Relaxed structures: I-42d CuGaTe2(110) on I4/mmm SnF4(001)

2 cells of CuGaTe2(110) on 6 of SnF4(001), with [1-10] along [100]; the film is strained by +1.9% and −4.2% in the plane and +0.3% along its normal. The learned potential PET-MAD placed the film on the substrate, for up to three pairs of terminations. DFT then relaxed up to 6 Å on each side of the interface, with the rest of the substrate held and the rest of the film rigid, and the same atoms of each slab alone.

The interface (22 Cu, 120 F, 22 Ga, 30 Sn and 44 Te atoms), relaxed in r2SCAN+rVV10:
238
Lattice="8.1294 0 0 0 12.1941 0 0 0 56" pbc="T T F"
F 4.053 0 6.551
F 8.118 0 6.551
F 4.053 4.065 6.551
F 8.118 4.065 6.551
F 4.053 8.13 6.551
F 8.118 8.13 6.551
F 4.063 2.03 8.414
F 8.128 2.03 8.414
F 2.028 4.061 8.414
Sn 4.061 4.061 8.429
F 6.093 4.061 8.414
Sn 8.126 4.061 8.429
F 4.063 6.095 8.414
F 8.128 6.095 8.414
F 2.028 8.126 8.414
Sn 4.061 8.126 8.429
F 6.093 8.126 8.414
Sn 8.126 8.126 8.429
F 4.063 10.159 8.414
F 8.128 10.159 8.414
F 2.028 12.191 8.414
Sn 4.061 12.19 8.429
F 6.093 12.191 8.414
Sn 8.126 12.19 8.429
F 4.061 0.003 10.319
F 8.125 0.003 10.319
F 4.061 4.067 10.319
F 8.125 4.067 10.319
F 4.061 8.132 10.319
F 8.125 8.132 10.319
F 2.03 2.034 10.452
F 6.095 2.034 10.452
F 2.03 6.099 10.452
F 6.095 6.099 10.452
F 2.03 10.163 10.452
F 6.095 10.163 10.452
F 2.032 0 12.343
F 6.097 0 12.343
F 0 2.032 12.343
Sn 2.032 2.032 12.343
F 4.065 2.032 12.343
Sn 6.097 2.032 12.343
F 2.032 4.065 12.343
F 6.097 4.065 12.343
F 0 6.097 12.343
Sn 2.032 6.097 12.343
F 4.065 6.097 12.343
Sn 6.097 6.097 12.343
F 2.032 8.129 12.343
F 6.097 8.129 12.343
F 0 10.162 12.343
Sn 2.032 10.162 12.343
F 4.065 10.162 12.343
Sn 6.097 10.162 12.343
F 0 0 14.246
F 4.065 0 14.246
F 2.032 2.032 14.243
F 6.097 2.032 14.243
F 0 4.065 14.246
F 4.065 4.065 14.246
F 2.032 6.097 14.243
F 6.097 6.097 14.243
F 0 8.129 14.246
F 4.065 8.129 14.246
F 2.032 10.162 14.243
F 6.097 10.162 14.243
Sn 0 0 16.146
F 2.032 0 16.146
Sn 4.065 0 16.146
F 6.097 0 16.146
F 0 2.032 16.146
F 4.065 2.032 16.146
Sn 0 4.065 16.146
F 2.032 4.065 16.146
Sn 4.065 4.065 16.146
F 6.097 4.065 16.146
F 0 6.097 16.146
F 4.065 6.097 16.146
Sn 0 8.129 16.146
F 2.032 8.129 16.146
Sn 4.065 8.129 16.146
F 6.097 8.129 16.146
F 0 10.162 16.146
F 4.065 10.162 16.146
F 0 0 18.047
F 4.065 0 18.047
F 2.032 2.032 18.049
F 6.097 2.032 18.049
F 0 4.065 18.047
F 4.065 4.065 18.047
F 2.032 6.097 18.049
F 6.097 6.097 18.049
F 0 8.129 18.047
F 4.065 8.129 18.047
F 2.032 10.162 18.049
F 6.097 10.162 18.049
F 2.032 0 19.95
F 6.097 0 19.95
F 0 2.032 19.95
Sn 2.032 2.032 19.95
F 4.065 2.032 19.95
Sn 6.097 2.032 19.95
F 2.032 4.065 19.95
F 6.097 4.065 19.95
F 0 6.097 19.95
Sn 2.032 6.097 19.95
F 4.065 6.097 19.95
Sn 6.097 6.097 19.95
F 2.032 8.129 19.95
F 6.097 8.129 19.95
F 0 10.162 19.95
Sn 2.032 10.162 19.95
F 4.065 10.162 19.95
Sn 6.097 10.162 19.95
F 2.041 2.012 21.838
F 6.088 2.015 21.838
F 0.007 4.184 21.787
F 4.068 4.169 21.791
F 2.034 6.126 21.849
F 6.095 6.132 21.848
F 8.114 12.031 21.825
F 4.074 12.055 21.793
F 2.038 10.141 21.852
F 6.087 10.139 21.853
F 0.013 8.133 22.03
F 4.052 8.151 22.075
F 4.066 2.006 23.448
F 8.126 2.007 23.395
Sn 4.059 0.006 23.682
Sn 8.121 0.004 23.714
Sn 0.007 4.009 23.673
Sn 4.071 4.027 23.677
F 2.043 4.061 23.746
F 6.1 4.077 23.743
F 2.041 12.133 23.838
Sn -0.001 8.102 23.942
F 6.075 12.172 23.879
F 0.001 6.024 24.026
F 4.072 6.036 24.019
Sn 4.063 8.116 23.977
F 2.031 8.127 24.129
F 6.096 8.112 24.082
F 4.061 10.21 24.122
F 8.125 10.184 24.145
F 0.005 3.576 25.518
F 4.088 3.574 25.523
F 0.043 0.568 25.553
F 3.998 0.582 25.59
F 4.094 8.04 25.918
F 8.09 7.922 25.98
Te 2.116 5.204 27.21
Te 6.043 5.24 27.219
Te 6.164 10.766 27.243
Te 1.944 10.875 27.314
Ga 4.139 0.034 27.578
Ga 0.071 6.613 27.601
Cu 4.054 6.64 27.722
Cu 8.049 0.099 27.796
Te 3.962 2.042 29.321
Te 0.052 2.077 29.303
Ga 6.058 3.643 29.291
Cu 2.011 3.72 29.256
Te 4.137 8.23 29.595
Ga 1.988 9.694 29.595
Cu 6.127 9.796 29.557
Te 8.033 8.158 29.69
Ga 8.11 0.646 31.53
Cu 4.022 0.685 31.492
Te 1.963 5.029 31.493
Te 6.113 5.017 31.596
Ga 4.049 6.603 31.625
Te 6 11.284 31.578
Cu 8.102 6.574 31.665
Te 2.064 11.272 31.686
Te 4.095 2.048 33.668
Ga 2.006 3.615 33.716
Cu 6.067 3.636 33.716
Te 0.031 8.145 33.668
Cu 2.002 9.733 33.716
Ga 6.07 9.712 33.716
Te 8.041 2.053 33.763
Te 3.977 8.15 33.763
Ga 4.037 0.567 35.846
Cu 8.099 0.586 35.842
Te 6.01 5.1 35.798
Cu 4.035 6.683 35.842
Ga 8.101 6.664 35.846
Te 1.946 11.197 35.798
Te 2.062 5.098 35.893
Te 6.126 11.195 35.893
Te 0.031 2.048 37.925
Te 4.095 8.145 37.925
Te 3.977 2.053 38.019
Cu 2.002 3.636 37.973
Ga 6.07 3.615 37.972
Te 8.041 8.15 38.019
Ga 2.006 9.712 37.972
Cu 6.067 9.733 37.973
Cu 4.035 0.586 40.098
Ga 8.101 0.567 40.102
Te 1.946 5.1 40.055
Te 6.126 5.098 40.149
Ga 4.037 6.664 40.102
Cu 8.099 6.683 40.098
Te 2.062 11.195 40.149
Te 6.01 11.197 40.055
Te 4.095 2.048 42.181
Ga 2.006 3.615 42.229
Cu 6.067 3.636 42.229
Te 0.031 8.145 42.181
Cu 2.002 9.733 42.229
Ga 6.07 9.712 42.229
Te 8.041 2.053 42.276
Te 3.977 8.15 42.276
Te 6.017 5.077 44.307
Te 1.952 11.175 44.307
Ga 4.013 0.583 44.358
Cu 8.112 0.579 44.354
Te 2.043 5.109 44.428
Cu 4.047 6.676 44.354
Ga 8.078 6.68 44.358
Te 6.107 11.206 44.428
Te 0.123 2.079 46.416
Te 4.188 8.176 46.416
Te 3.938 2.101 46.5
Ga 6.107 3.554 46.473
Te 8.002 8.198 46.5
Ga 2.043 9.651 46.473
Cu 2.03 3.87 46.688
Cu 6.094 9.967 46.688
Ga 7.965 0.033 47.992
Cu 4.107 0.096 47.964
Ga 3.901 6.13 47.992
Cu 0.042 6.193 47.964
Te 6.092 4.952 48.679
Te 2.027 11.049 48.679
Te 1.933 4.974 49.005
Te 5.998 11.071 49.005

The strained slab of I-42d CuGaTe2(110) alone (22 Cu, 22 Ga and 44 Te atoms), relaxed in r2SCAN+rVV10:
88
Lattice="8.1294 0 0 0 12.1941 0 0 0 35.84" pbc="T T F"
Te 2.116 4.519 6.914
Te 6.181 10.616 6.915
Te 6.068 4.506 7.204
Te 2.004 10.604 7.203
Ga 0.135 5.683 7.884
Cu 4.006 5.736 7.922
Ga 4.2 11.78 7.883
Cu 8.071 11.834 7.921
Cu 2.018 3.384 9.207
Cu 6.082 9.481 9.207
Te 0.112 1.633 9.385
Ga 6.074 3.094 9.412
Te 4.176 7.729 9.385
Ga 2.01 9.191 9.412
Te 3.922 1.616 9.476
Te 7.987 7.713 9.476
Ga 0.039 0.117 11.538
Cu 4.065 0.11 11.534
Te 2.007 4.649 11.455
Cu 0 6.207 11.534
Ga 4.103 6.214 11.538
Te 6.072 10.746 11.455
Te 6.163 4.612 11.583
Te 2.098 10.709 11.583
Te 4.137 1.586 13.614
Te 0.072 7.683 13.614
Te 8.083 1.591 13.709
Ga 2.047 3.153 13.662
Cu 6.108 3.174 13.662
Te 4.018 7.688 13.709
Ga 6.112 9.25 13.662
Cu 2.044 9.271 13.662
Te 6.052 4.638 15.744
Te 1.987 10.735 15.744
Cu 0.012 0.124 15.787
Ga 4.078 0.105 15.791
Te 2.103 4.636 15.838
Ga 0.013 6.202 15.791
Cu 4.076 6.221 15.787
Te 6.168 10.733 15.838
Te 0.072 1.586 17.87
Cu 2.044 3.174 17.918
Ga 6.112 3.153 17.918
Te 4.137 7.683 17.87
Ga 2.047 9.25 17.918
Cu 6.108 9.271 17.918
Te 4.018 1.591 17.965
Te 8.083 7.688 17.965
Ga 0.013 0.105 20.047
Cu 4.076 0.124 20.044
Te 1.987 4.638 20
Cu 0.012 6.221 20.044
Ga 4.078 6.202 20.047
Te 6.052 10.735 20
Te 6.168 4.636 20.095
Te 2.103 10.733 20.095
Te 4.137 1.586 22.126
Te 0.072 7.683 22.126
Te 8.083 1.591 22.221
Ga 2.047 3.153 22.174
Cu 6.108 3.174 22.174
Te 4.018 7.688 22.221
Ga 6.112 9.25 22.174
Cu 2.044 9.271 22.174
Cu 0.024 0.117 24.3
Ga 4.054 0.121 24.303
Te 6.059 4.615 24.253
Cu 4.089 6.214 24.3
Ga 8.119 6.218 24.303
Te 1.994 10.713 24.253
Te 2.084 4.647 24.374
Te 6.149 10.744 24.374
Te 0.165 1.617 26.362
Te 3.979 1.639 26.446
Ga 6.149 3.092 26.419
Te 4.23 7.714 26.362
Te 8.044 7.736 26.446
Ga 2.084 9.189 26.419
Cu 2.071 3.408 26.634
Cu 6.136 9.505 26.634
Cu 0.084 5.731 27.91
Ga 3.942 5.668 27.938
Cu 4.148 11.828 27.91
Ga 8.007 11.765 27.938
Te 6.134 4.49 28.625
Te 2.069 10.587 28.625
Te 1.974 4.512 28.951
Te 6.039 10.609 28.951
